Relaxed surfaces of TiO2 (I4/m)

Miller indices refer to the conventional cell with roughly a = 10.2 Å, c = 3.0 Å. A slab's termination, or an adsorbate's site, needn't be the most stable one. Unless it was free, the lattice is the bulk crystal's, which may come from another functional.

A (110) slab (16 O and 8 Ti atoms), relaxed in r2SCAN+U:
24
Lattice="2.9723 0 0 1.4861 7.2134 0 0 0 28.3619" pbc="T T F"
O 2.972 4.495 7.346
Ti 1.486 3.998 8.303
O 2.972 2.733 9.034
O 1.486 0.413 9.621
O 1.486 5.163 9.718
Ti 2.972 1.41 10.309
Ti 2.972 5.979 10.855
O 1.486 2.206 11.415
O 1.486 6.892 11.58
O 2.972 4.537 12.072
Ti 1.486 3.421 12.853
O 2.972 2.652 13.777
O 1.486 4.562 14.585
Ti 2.972 3.792 15.509
O 1.486 2.677 16.29
O 2.972 0.321 16.782
O 2.972 5.008 16.947
Ti 1.486 1.235 17.507
Ti 1.486 5.803 18.053
O 2.972 2.051 18.643
O 2.972 6.801 18.741
O 1.486 4.481 19.327
Ti 2.972 3.215 20.059
O 1.486 2.719 21.016

A (211) slab (40 O and 20 Ti atoms), relaxed in r2SCAN+U:
60
Lattice="7.3649 0 0 -0.8996 8.4321 0 0 0 27.0315" pbc="T T F"
O 0.652 1.464 7.274
O 4.505 5.41 7.543
O 5.372 2.69 7.971
O 2.311 7.956 8.026
O 5.03 8.307 8.052
Ti 2.082 0.977 8.232
Ti 3.828 6.944 8.348
Ti 6.627 1.458 8.544
Ti 4.176 3.919 8.562
O 2.765 2.56 8.966
O 2.725 5.31 9.233
O 1.022 0.782 9.684
O 0.015 3.123 9.822
O 4.247 7.073 10.206
O 4.772 4.2 10.334
O 5.576 1.387 10.465
Ti 1.591 2.382 10.723
Ti 3.255 5.445 10.919
Ti 4.423 0.096 11.207
Ti 6.164 3.091 11.188
O 3.016 1.338 11.601
O 2.127 4.037 11.595
O 2.279 6.924 11.722
O 0.379 2.295 12.17
O 6.724 4.614 12.324
O 4.842 0.067 12.933
O 4.945 2.905 12.945
O 4.132 5.618 12.891
Ti 0.976 3.82 13.282
Ti 3.69 1.652 13.504
Ti 2.775 6.78 13.528
Ti 5.489 4.612 13.749
O 2.333 2.814 14.14
O 1.52 5.528 14.086
O 1.623 8.365 14.098
O -0.258 3.818 14.707
O 6.086 6.137 14.862
O 4.186 1.508 15.309
O 4.338 4.395 15.436
O 3.449 7.094 15.43
Ti 0.302 5.341 15.844
Ti 2.042 8.336 15.825
Ti 3.21 2.987 16.113
Ti 4.874 6.051 16.308
O 0.889 7.045 16.567
O 1.694 4.233 16.698
O 2.218 1.359 16.825
O 6.45 5.309 17.21
O 5.443 7.65 17.347
O 3.74 3.122 17.798
O 3.7 5.872 18.066
Ti 2.289 4.513 18.469
Ti -0.162 6.974 18.487
Ti 2.637 1.488 18.684
Ti 4.384 7.455 18.8
O 1.435 0.125 18.979
O 4.154 0.476 19.005
O 1.094 5.742 19.061
O 1.96 3.022 19.489
O 5.813 6.968 19.758

A (120) slab (40 O and 20 Ti atoms), relaxed in r2SCAN+U:
60
Lattice="2.9723 0 0 0 22.8107 0 0 0 29.3356" pbc="T T F"
O 0 6.145 7.291
Ti 1.486 5.396 8.064
O 1.486 1.514 8.445
O 0 3.958 8.367
Ti 0 2.316 9.164
O 1.486 13.064 9.445
O 1.486 6.109 9.748
Ti 0 12.324 10.231
O 0 8.508 10.415
O 1.486 2.706 10.584
O 1.486 10.908 10.584
Ti 0 6.547 11.086
Ti 1.486 9.243 11.377
O 0 4.811 11.798
O 0 13.083 11.905
O 0 20.094 11.918
O 1.486 7.203 12.048
Ti 1.486 3.508 12.231
O 1.486 15.491 12.634
O 0 9.663 12.673
Ti 1.486 19.317 12.666
O 0 17.875 12.938
O 0 2.565 12.988
Ti 1.486 13.456 13.251
Ti 0 16.16 13.603
O 1.486 11.735 13.933
O 0 14.121 14.221
O 1.486 4.227 14.261
Ti 0 10.416 14.404
O 1.486 19.975 14.376
Ti 0 3.27 14.932
O 1.486 16.522 14.96
O 1.486 9.459 15.074
O 0 22.376 15.115
O 1.486 1.951 15.402
Ti 0 20.337 15.732
Ti 1.486 0.231 16.085
O 0 11.121 16.348
O 0 18.622 16.398
O 0 4.024 16.663
Ti 1.486 17.18 16.67
O 1.486 21.007 16.702
Ti 1.486 10.178 17.104
O 1.486 6.483 17.287
O 0 0.603 17.43
O 0 16.403 17.418
O 0 8.875 17.537
Ti 1.486 4.443 17.959
Ti 0 7.14 18.249
O 1.486 2.778 18.752
O 1.486 10.981 18.751
O 0 5.179 18.921
Ti 0 1.362 19.105
O 1.486 7.577 19.588
O 1.486 0.623 19.891
Ti 0 11.371 20.171
O 1.486 12.172 20.891
O 0 9.728 20.969
Ti 1.486 8.29 21.272
O 0 7.541 22.045

A (121) slab (40 O and 20 Ti atoms), relaxed in r2SCAN+U:
60
Lattice="7.3649 0 0 0.8996 8.4321 0 0 0 26.7447" pbc="T T F"
O 4.032 6.061 7.379
O 4.376 0.335 7.451
O 4.307 3.213 7.519
O 7.176 1.148 7.793
Ti 5.403 1.752 7.985
Ti 4.118 7.637 8.327
Ti 3.571 4.593 8.427
O 6.714 3.352 8.675
Ti 0.94 2.063 8.931
O 2.328 0.768 9.228
O 2.056 3.631 9.233
O 2.818 6.371 9.476
O 5.023 1.755 9.844
O 5.086 7.503 9.892
O 4.669 4.651 9.961
Ti 6.104 3.401 10.342
O 0.379 2.205 10.682
Ti 3.649 0.752 10.824
Ti 3.837 6.226 10.908
O 7.311 4.722 11.064
Ti 1.594 3.625 11.368
O 2.978 2.325 11.733
O 2.683 5.112 11.943
O 3.473 7.877 11.862
O 4.748 0.619 12.364
O 5.578 3.34 12.372
O 5.315 6.18 12.474
Ti 6.635 4.945 12.851
O 0.982 3.723 13.136
Ti 4.345 2.265 13.27
Ti 4.52 7.674 13.475
O 7.882 6.217 13.609
Ti 2.229 4.995 13.893
O 3.549 3.76 14.271
O 3.217 0.889 14.381
O 3.286 6.599 14.373
O 6.181 4.827 14.802
O 5.391 2.063 14.883
O 5.886 7.615 15.012
Ti 7.271 6.315 15.377
O 1.553 5.217 15.68
Ti 5.027 3.713 15.837
Ti 4.316 0.756 15.921
O 1.12 7.734 16.062
Ti 2.76 6.539 16.402
O 4.195 5.289 16.784
O 3.779 2.437 16.853
O 3.842 8.185 16.901
O 6.047 3.568 17.269
O 5.637 0.74 17.517
O 6.808 6.308 17.511
Ti 7.924 7.877 17.814
O 2.15 6.588 18.07
Ti 5.293 5.347 18.318
Ti 4.746 2.302 18.417
Ti 3.462 8.187 18.759
O 0.788 0.359 18.952
O 4.557 6.727 19.226
O 3.589 1.173 19.294
O 4.832 3.879 19.366

A (210) slab (40 O and 20 Ti atoms), relaxed in r2SCAN+U:
60
Lattice="2.9723 0 0 0 22.8107 0 0 0 30.5482" pbc="T T F"
O 0 2.222 7.399
Ti 1.486 2.073 8.466
O 1.486 3.652 9.384
O 0 1.109 9.58
O 1.486 18.064 9.588
Ti 0 4.696 10.417
O 1.486 5.753 10.619
Ti 0 17.9 10.655
O 1.486 21.832 10.782
Ti 0 0.171 11.154
O 0 19.476 11.603
O 1.486 16.932 11.746
O 0 3.677 11.936
O 1.486 1.25 12.005
O 0 11.126 11.975
Ti 1.486 20.594 12.441
O 0 21.681 12.867
Ti 1.486 2.811 13.045
Ti 1.486 10.982 13.043
O 0 14.884 13.018
Ti 1.486 16.015 13.35
O 1.486 12.561 13.972
O 1.486 19.582 14.035
O 0 2.378 14.129
O 0 10.023 14.154
O 0 17.156 14.162
O 1.486 4.457 14.296
Ti 0 13.698 14.797
O 1.486 14.829 15.122
Ti 0 18.744 15.108
Ti 0 4.067 15.441
O 1.486 7.981 15.426
Ti 0 9.112 15.752
O 1.486 18.354 16.252
O 0 5.655 16.386
O 0 12.788 16.394
O 0 20.433 16.419
O 1.486 3.228 16.513
O 1.486 10.25 16.576
Ti 1.486 6.796 17.198
O 0 7.927 17.531
Ti 1.486 11.829 17.505
Ti 1.486 20 17.503
O 0 1.13 17.681
Ti 1.486 2.217 18.108
O 1.486 21.561 18.543
O 0 11.684 18.573
O 0 19.134 18.612
O 1.486 5.879 18.802
O 0 3.335 18.945
Ti 0 22.64 19.394
O 1.486 0.979 19.766
Ti 0 4.911 19.894
O 1.486 17.057 19.929
Ti 0 18.115 20.131
O 1.486 4.746 20.961
O 0 21.701 20.968
O 1.486 19.159 21.164
Ti 1.486 20.737 22.083
O 0 20.588 23.149

A (130) slab (32 O and 16 Ti atoms), relaxed in r2SCAN+U:
48
Lattice="2.9723 0 0 1.4861 16.1296 0 0 0 29.2881" pbc="T T F"
O 2.972 6.911 7.256
O 1.486 2.154 7.676
Ti 1.486 6.05 7.901
O 2.972 4.582 7.975
Ti 2.972 2.836 8.51
O 1.486 6.489 9.677
O 1.486 3.004 9.973
O 1.486 13.416 10.446
O 2.972 8.759 10.7
Ti 2.972 6.719 11.066
Ti 2.972 12.56 11.105
O 1.486 11.107 11.232
O 2.972 4.894 11.504
Ti 1.486 3.539 11.726
Ti 1.486 9.34 11.764
O 1.486 7.221 12.117
O 2.972 2.487 12.322
O 2.972 13.044 12.879
O 2.972 9.559 13.108
O 1.486 3.924 13.842
O 1.486 15.308 13.962
Ti 1.486 13.213 14.262
Ti 2.972 2.872 14.352
O 1.486 1.495 14.607
O 1.486 11.408 14.681
Ti 2.972 10.032 14.936
Ti 2.972 15.82 15.026
O 2.972 13.725 15.326
O 1.486 8.98 15.446
O 2.972 3.345 16.18
O 1.486 15.989 16.409
O 2.972 10.417 16.966
O 1.486 5.682 17.171
Ti 1.486 3.564 17.524
Ti 1.486 9.364 17.562
O 2.972 8.009 17.784
O 1.486 1.797 18.056
Ti 2.972 0.344 18.183
Ti 2.972 6.185 18.222
O 2.972 4.144 18.588
O 2.972 15.618 18.842
O 1.486 9.899 19.315
O 1.486 6.414 19.611
Ti 2.972 10.068 20.778
O 2.972 8.321 21.313
Ti 1.486 6.854 21.387
O 1.486 10.749 21.612
O 2.972 5.992 22.032

A (150) slab (48 O and 24 Ti atoms), relaxed in r2SCAN+U:
72
Lattice="2.9723 0 0 1.4861 26.0082 0 0 0 29.8755" pbc="T T F"
O 2.972 6.523 7.536
O 1.486 11.299 7.649
O 1.486 8.904 8.1
Ti 2.972 10.37 8.193
Ti 1.486 7.11 8.44
O 1.487 22.804 9.439
O 1.487 1.561 9.757
O 2.972 7.117 9.912
O 2.972 10.607 10.007
O 2.973 25.158 10.104
Ti 2.973 0.606 10.256
Ti 2.973 23.348 10.369
O 1.486 12.749 11.277
Ti 1.486 10.68 11.413
O 1.486 8.818 11.648
O 2.972 17.407 11.558
Ti 2.972 7.447 11.714
O 1.486 23.287 11.838
O 2.972 0.761 12.082
O 2.972 15.023 12.072
Ti 1.486 16.481 12.115
O 1.486 6.333 12.186
Ti 2.972 13.207 12.398
O 2.972 11.063 12.513
O 1.486 2.861 13.434
Ti 1.486 0.739 13.483
O 2.972 24.911 13.645
Ti 1.486 23.502 13.664
O 1.486 13.27 13.758
O 2.972 7.584 13.862
O 1.486 16.758 13.933
O 2.972 22.4 14.077
Ti 1.486 6.481 14.246
O 2.972 5.084 14.342
Ti 2.972 3.244 14.548
O 2.972 1.121 14.597
Ti 2.972 16.762 15.328
O 2.972 18.885 15.278
O 2.972 14.923 15.533
Ti 1.486 13.526 15.63
O 1.486 23.615 15.799
O 1.486 3.248 15.942
O 2.972 12.422 16.013
O 1.486 6.736 16.118
O 1.486 21.104 16.23
Ti 2.972 22.512 16.212
O 1.486 17.145 16.442
Ti 1.486 19.267 16.392
O 2.972 8.944 17.362
Ti 2.972 6.8 17.477
O 1.486 13.673 17.689
Ti 1.486 3.525 17.761
O 2.972 4.983 17.804
O 2.972 19.246 17.793
O 2.972 22.727 18.038
O 1.486 11.188 18.227
Ti 2.972 12.559 18.161
O 2.972 2.6 18.317
Ti 1.486 9.326 18.463
O 1.486 7.258 18.599
Ti 1.486 22.667 19.506
Ti 2.972 19.4 19.619
O 1.486 20.856 19.772
O 2.972 9.399 19.869
O 2.972 12.89 19.963
O 1.486 18.445 20.119
O 2.972 23.21 20.437
Ti 1.486 12.896 21.436
Ti 2.972 9.636 21.683
O 1.486 11.102 21.776
O 1.486 8.708 22.226
O 2.972 13.483 22.34

A (310) slab (32 O and 16 Ti atoms), relaxed in r2SCAN+U:
48
Lattice="2.9723 0 0 1.4861 16.1296 0 0 0 31.003" pbc="T T F"
O 2.972 0.986 7.384
Ti 1.486 1.005 8.461
O 1.486 2.706 9.125
O 2.972 0.226 9.711
Ti 2.972 3.898 9.983
O 1.486 4.975 10.017
O 2.972 10.575 10.603
O 2.972 14.48 11.217
Ti 1.486 15.671 11.411
O 2.972 3.128 11.642
Ti 1.486 10.572 11.682
O 1.486 0.74 12.086
O 1.486 12.274 12.382
Ti 1.486 2.443 12.871
O 2.972 9.783 12.909
Ti 2.972 13.503 13.043
O 1.486 14.643 13.301
O 1.486 4.265 13.855
O 2.972 2.185 14.01
O 1.486 7.943 14.458
Ti 2.972 9.112 14.63
O 2.972 12.739 14.77
Ti 2.972 4.057 15.045
O 1.486 10.357 15.267
O 2.972 5.772 15.736
Ti 1.486 12.073 15.958
O 1.486 3.391 16.233
Ti 1.486 7.018 16.373
O 2.972 8.187 16.545
O 1.486 13.945 16.993
O 2.972 11.864 17.148
O 2.972 1.487 17.702
Ti 1.486 2.626 17.959
O 1.486 6.346 18.094
Ti 2.972 13.687 18.132
O 2.972 3.856 18.621
O 2.972 15.389 18.917
Ti 2.972 5.558 19.321
O 1.486 13.001 19.361
Ti 2.972 0.459 19.592
O 1.486 1.649 19.786
O 1.486 5.555 20.4
O 2.972 11.155 20.986
Ti 1.486 12.231 21.02
O 1.486 15.904 21.292
O 2.972 13.423 21.878
Ti 2.972 15.125 22.542
O 1.486 15.144 23.619

A (510) slab (48 O and 24 Ti atoms), relaxed in r2SCAN+U:
72
Lattice="2.9723 0 0 1.4861 26.0082 0 0 0 31.1322" pbc="T T F"
O 2.972 0.1 7.39
Ti 1.486 0.235 8.459
O 1.486 1.998 8.935
O 2.972 9.756 9.446
O 1.486 4.347 9.586
Ti 2.972 3.273 9.663
O 1.486 25.602 9.785
Ti 1.486 9.938 10.509
O 1.486 11.726 10.899
O 2.972 19.933 11.312
O 2.972 2.68 11.394
O 1.486 14.104 11.425
O 2.972 23.895 11.482
Ti 1.486 25.101 11.548
Ti 2.972 13.034 11.556
O 2.972 9.368 11.862
O 1.486 0.355 12.093
Ti 1.486 20.052 12.385
Ti 1.486 2.133 12.69
O 1.486 21.824 12.884
O 2.972 12.535 13.32
Ti 2.972 23.121 13.403
O 1.486 4.052 13.466
O 1.486 24.281 13.535
O 1.486 7.742 13.632
Ti 2.972 8.92 13.646
O 2.972 19.404 13.693
O 2.972 2.001 13.85
O 1.486 10.242 14.13
Ti 1.486 12.019 14.624
Ti 2.972 3.977 14.672
O 2.972 5.757 15.169
O 2.972 22.559 15.205
O 1.486 14.026 15.333
O 1.486 17.758 15.458
Ti 2.972 18.938 15.48
Ti 1.486 7.07 15.652
O 2.972 8.251 15.674
O 2.972 11.982 15.799
O 1.486 3.449 15.927
O 1.486 20.251 15.963
Ti 2.972 13.989 16.508
Ti 1.486 22.032 16.46
O 2.972 15.766 17.002
O 1.486 24.007 17.282
O 1.486 6.604 17.44
Ti 1.486 17.088 17.487
O 2.972 18.266 17.5
O 2.972 1.727 17.598
Ti 1.486 2.887 17.73
O 2.972 21.956 17.666
O 1.486 13.473 17.812
O 2.972 4.184 18.248
Ti 2.972 23.875 18.442
Ti 2.972 5.956 18.747
O 2.972 25.653 19.039
O 1.486 16.64 19.27
Ti 2.972 0.907 19.584
Ti 1.486 12.975 19.576
O 1.486 2.113 19.651
O 2.972 11.904 19.707
O 1.486 23.328 19.738
O 1.486 6.075 19.82
O 2.972 14.282 20.234
Ti 2.972 16.071 20.623
O 2.972 0.406 21.347
O 2.972 21.661 21.546
Ti 1.486 22.735 21.469
O 1.486 16.252 21.686
O 2.972 24.01 22.198
Ti 2.972 25.773 22.673
O 1.486 25.908 23.742

A (100) slab (16 O and 8 Ti atoms), relaxed in r2SCAN+U:
24
Lattice="2.9723 0 0 0 10.2012 0 0 0 25.7162" pbc="T T F"
O 0 8.455 7.423
Ti 1.486 8.825 8.435
O 1.486 0.453 8.498
O 1.486 2.886 8.596
Ti 0 1.857 8.914
O 0 8.507 9.869
O 0 1.678 10.738
Ti 0 8.382 11.703
O 1.486 7.221 11.899
O 1.486 9.77 11.948
Ti 1.486 1.406 12.114
O 1.486 3.513 12.441
O 0 1.587 13.275
Ti 0 3.695 13.602
O 0 5.531 13.768
O 0 8.081 13.818
Ti 1.486 6.92 14.013
O 1.486 3.423 14.979
O 1.486 6.795 15.847
Ti 1.486 3.244 16.802
O 0 2.214 17.12
O 0 4.648 17.218
Ti 0 6.477 17.281
O 1.486 6.847 18.294
